Tetragonal LaZn3Si from first principles

This crystal was built from LaPd3Si (P4mm; itself a constructed crystal) by replacing Pd by Zn.

Method
The geometry is from r2SCAN (our DFT code, 500 eV cutoff) under symmetry constraints. Values from PBEsol (our DFT code) follow a separate relaxation.

Computing times, on virtual CPUs of a shared AMD EPYC server
Method | k-points | One run
r2SCAN (our DFT code) | 10×10×7 | 55 s on 1 CPU
PBEsol (our DFT code) | 10×10×7 | 36 s on 1 CPU
revTPSS (VASP) | 10×10×7 | not given
HSE06 (our DFT code) | 8×8×6 | 52 s on 4 CPUs
One run is the wall time to compute the 5-atom cell from scratch, at fixed geometry with those k-points, plus any analysis of its bands, orbitals and charges, which differs between methods.

The plasma energy is the unscreened one, from the bands' slopes on the Fermi surface, which was sampled on a fine grid of its own, and not on the k-mesh. It is not the plasmon's energy, which is shifted by transitions between bands. Among metals that have been measured, Drude fits to optical data mostly come within 10% of such values for simple and noble metals. They are up to about 40% lower for transition metals and their compounds, and lower still for strongly correlated ones. The mean over directions is a root mean square. The resistivity is only the part that phonons cause in a perfect, ordered crystal, by the Boltzmann equation with harmonic phonons and no thermal expansion. In tests, half of 74 compounds measured 1.1 to 2 times r2SCAN's value, or 1.2 to 2.1 times PBEsol's, in part from their defects. A quarter measured more, carbides often several times as much, and a few about a third less than was computed. The mean over directions is the inverse of the mean conductivity, and is near a polycrystal's value.

Structure
The crystal is tetragonal (P4mm). Its primitive cell in POSCAR format:
LaZn3Si
1.0
4.1496 0 0
0 4.1496 0
0 0 5.4537
Si Zn La
1 3 1
Direct
0.5 0.5 0.7427
0.5 0.5 0.1955
0.5 0 0.4685
0 0.5 0.4685
0 0 0.9609

Properties
Formation energy (eV/atom): r2SCAN gives −0.433, PBEsol gives −0.420
Volume per atom (Å³): r2SCAN gives 18.78, PBEsol gives 18.24
Resistivity from phonons at 300 K (mean over directions), in μΩ cm: r2SCAN gives 31.5, PBEsol gives 26.0
Drude plasma energy (mean over directions), in eV: r2SCAN gives 4.25, PBEsol gives 4.18

It has no band gap in r2SCAN, and the states at the Fermi level are mainly La d and Zn p. It has none in HSE06 either.

Stability
At 0 K, r2SCAN finds no imaginary vibration in a supercell of 90 atoms.